Relaxed surfaces of Zr6SiGe (Amm2)

Miller indices refer to the conventional cell with roughly a = 8.7 Å, b = 3.5 Å, c = 11.0 Å. A slab's termination, or an adsorbate's site, needn't be the most stable one. Unless it was free, the lattice is the bulk crystal's, which may come from another functional.

A (013) slab (5 Ge, 5 Si and 30 Zr atoms, net moment 9.6 μB), relaxed in r2SCAN with the first 12 atoms held:
40
Lattice="7.6872 0 0 0 8.5741 0 0 0 26.7791" pbc="T T F"
Zr 6.651 4.287 11.314
Ge 1.799 4.287 11.594
Si 0.239 0 12.623
Zr 3.053 0 12.881
Zr 5.885 1.76 13.157
Zr 5.885 6.814 13.157
Zr 1.204 2.486 13.613
Zr 1.204 6.088 13.613
Zr 4.022 4.287 13.876
Ge 6.858 4.287 14.156
Si 5.297 0 15.185
Zr 0.424 0 15.443
Si 5.556 0 7.478
Zr 3.366 1.639 8.042
Zr 3.366 6.935 8.042
Zr 0.557 0 8.14
Zr 6.411 2.491 8.413
Zr 6.411 6.083 8.413
Ge 4.303 4.287 8.697
Zr 1.451 4.287 8.873
Si 2.843 0 10.105
Zr 5.684 0 10.285
Zr 0.782 1.774 10.612
Zr 0.782 6.8 10.612
Zr 3.844 2.525 10.963
Zr 3.844 6.05 10.963
Zr 3.245 1.726 15.798
Zr 3.245 6.848 15.798
Zr 6.296 2.476 16.164
Zr 6.296 6.098 16.164
Zr 1.382 4.287 16.49
Ge 4.24 4.287 16.681
Zr 5.582 0 17.887
Si 2.765 0 17.995
Zr 0.686 1.772 18.341
Zr 0.686 6.802 18.341
Zr 6.522 4.287 18.64
Zr 3.707 2.587 18.741
Zr 3.707 5.987 18.741
Ge 1.522 4.287 19.372
